Relaxed surfaces of ZrS3 (P21/m)

Miller indices refer to the conventional cell with roughly a = 5.2 Å, b = 3.7 Å, c = 9.2 Å, beta = 97.4°. A slab's termination, or an adsorbate's site, needn't be the most stable one. Unless it was free, the lattice is the bulk crystal's, which may come from another functional.

A (001) slab (12 S and 4 Zr atoms), relaxed in r2SCAN+rVV10:
16
Lattice="3.6199 0 0 0 5.1198 0 0 0 29.8195" pbc="T T F"
S 2.715 0.826 7.452
S 2.715 2.896 7.456
Zr 0.905 1.86 9.027
S 0.905 4.42 9.932
S 2.715 1.861 10.901
Zr 2.715 4.42 11.806
S 0.905 0.345 13.367
S 0.905 3.396 13.389
S 2.715 1.724 16.43
S 2.715 4.774 16.453
Zr 0.905 0.7 18.014
S 0.905 3.259 18.918
S 2.715 0.7 19.888
Zr 2.715 3.259 20.792
S 0.905 2.224 22.363
S 0.905 4.293 22.367

A (001) slab (18 S and 6 Zr atoms), relaxed in r2SCAN+rVV10 with the first 8 atoms held:
24
Lattice="3.6199 0 0 0 5.1198 0 0 0 38.6989" pbc="T T F"
S 2.715 1.753 16.379
S 2.715 4.779 16.419
Zr 0.905 0.724 17.965
S 0.905 3.282 18.857
S 2.715 0.725 19.842
Zr 2.715 3.283 20.734
S 0.905 2.254 22.32
S 0.905 4.347 22.28
S 2.715 0.828 7.435
S 2.715 2.897 7.429
Zr 0.905 1.866 9.005
S 0.905 4.425 9.909
S 2.715 1.867 10.879
Zr 2.715 4.425 11.783
S 0.905 0.357 13.337
S 0.905 3.408 13.372
S 2.715 0.599 25.326
S 2.715 3.65 25.362
Zr 0.905 4.702 26.916
S 0.905 2.14 27.82
S 2.715 4.702 28.789
Zr 2.715 2.14 29.694
S 0.905 1.11 31.27
S 0.905 3.179 31.264
